Relaxed surfaces of TaSnIr (F-43m)

Miller indices refer to the conventional cell with roughly a = 6.2 Å. A slab's termination, or an adsorbate's site, needn't be the most stable one. Unless it was free, the lattice is the bulk crystal's, which may come from another functional.

A (111) slab (4 Ir, 4 Sn and 4 Ta atoms), relaxed in r2SCAN with the first 6 atoms held:
12
Lattice="4.3794 0 0 -2.1897 3.7927 0 0 0 27.4152" pbc="T T F"
Sn 2.19 1.264 11.026
Ir 0 0 11.92
Ta 0 2.528 12.814
Sn 0 0 14.602
Ir 0 2.528 15.496
Ta 2.19 1.264 16.389
Sn 0 2.528 7.56
Ir 2.19 1.264 8.397
Ta 0 0 9.187
Sn 0 2.528 18.188
Ir 2.19 1.264 19.113
Ta 0 0 19.827

A (110) slab (7 Ir, 7 Sn and 7 Ta atoms), relaxed in r2SCAN:
21
Lattice="4.3794 0 0 0 6.1934 0 0 0 28.0383" pbc="T T F"
Sn 0 3.286 7.166
Ta 0 0.044 7.604
Ir 2.19 1.524 7.593
Ta 2.19 3.049 9.576
Ir 0 4.65 9.623
Sn 2.19 6.14 9.696
Ir 2.19 1.517 11.841
Sn 0 3.074 11.81
Ta 0 6.171 11.844
Ta 2.19 3.074 14.019
Ir 0 4.622 14.019
Sn 2.19 6.165 14.019
Ir 2.19 1.517 16.198
Sn 0 3.074 16.228
Ta 0 6.171 16.194
Sn 2.19 6.14 18.342
Ir 0 4.65 18.415
Ta 2.19 3.049 18.462
Ta 0 0.044 20.435
Ir 2.19 1.524 20.445
Sn 0 3.286 20.872

A (100) slab (10 Ir, 10 Sn and 10 Ta atoms), relaxed in r2SCAN:
30
Lattice="6.1934 0 0 0 6.1934 0 0 0 30.3836" pbc="T T F"
Ir 1.548 4.645 7.755
Sn 3.331 0.234 8.728
Sn 5.959 2.863 8.728
Ta 2.96 3.233 9.165
Ta 0.137 6.057 9.165
Ir 1.548 1.548 10.567
Ir 4.645 4.645 10.567
Ta 3.1 0.002 12.057
Sn 6.189 0.004 12.132
Sn 3.101 3.093 12.132
Ta 6.19 3.094 12.057
Ir 4.645 1.548 13.637
Ir 1.548 4.645 13.642
Ta 0.001 0 15.192
Sn 3.097 0 15.192
Sn 0 3.097 15.192
Ta 3.095 3.097 15.192
Ir 1.548 1.548 16.742
Ir 4.645 4.645 16.747
Sn 3.101 3.101 18.252
Ta 6.19 3.099 18.327
Ta 3.1 6.191 18.327
Sn 6.189 6.189 18.252
Ir 4.645 1.548 19.816
Ir 1.548 4.645 19.816
Ta 0.137 0.137 21.219
Ta 2.96 2.96 21.219
Sn 5.959 3.331 21.655
Sn 3.331 5.959 21.655
Ir 1.548 1.548 22.628

A (331) slab (10 Ir, 10 Sn and 10 Ta atoms), relaxed in r2SCAN with the first 12 atoms held:
30
Lattice="4.3794 0 0 2.1897 9.5447 0 0 0 28.3983" pbc="T T F"
Sn 4.379 4.019 11.713
Ir 2.19 2.512 12.068
Ta 4.379 1.005 12.423
Sn 2.19 7.535 13.133
Ir 4.379 6.028 13.489
Ta 2.19 4.521 13.844
Sn 2.19 1.507 14.554
Ir 0 0 14.91
Ta 4.379 8.038 15.265
Sn 4.379 5.024 15.975
Ir 2.19 3.516 16.33
Ta 4.379 2.009 16.686
Sn 4.38 2.884 7.551
Ir 2.19 1.408 7.968
Ta 2.19 9.485 8.3
Sn 2.19 6.556 8.66
Ir 4.379 4.999 9.257
Ta 2.19 3.535 9.492
Sn 2.19 0.472 10.382
Ir 2.19 8.532 10.642
Ta 4.38 6.993 10.959
Sn 2.19 8.562 17.413
Ir 4.379 7.068 17.758
Ta 2.19 5.545 18.104
Sn 2.19 2.439 18.778
Ir 4.379 1.003 19.225
Ta 4.379 9.029 19.478
Ir 2.19 4.51 20.396
Sn 4.379 6.261 20.476
Ta 4.379 3.171 20.703
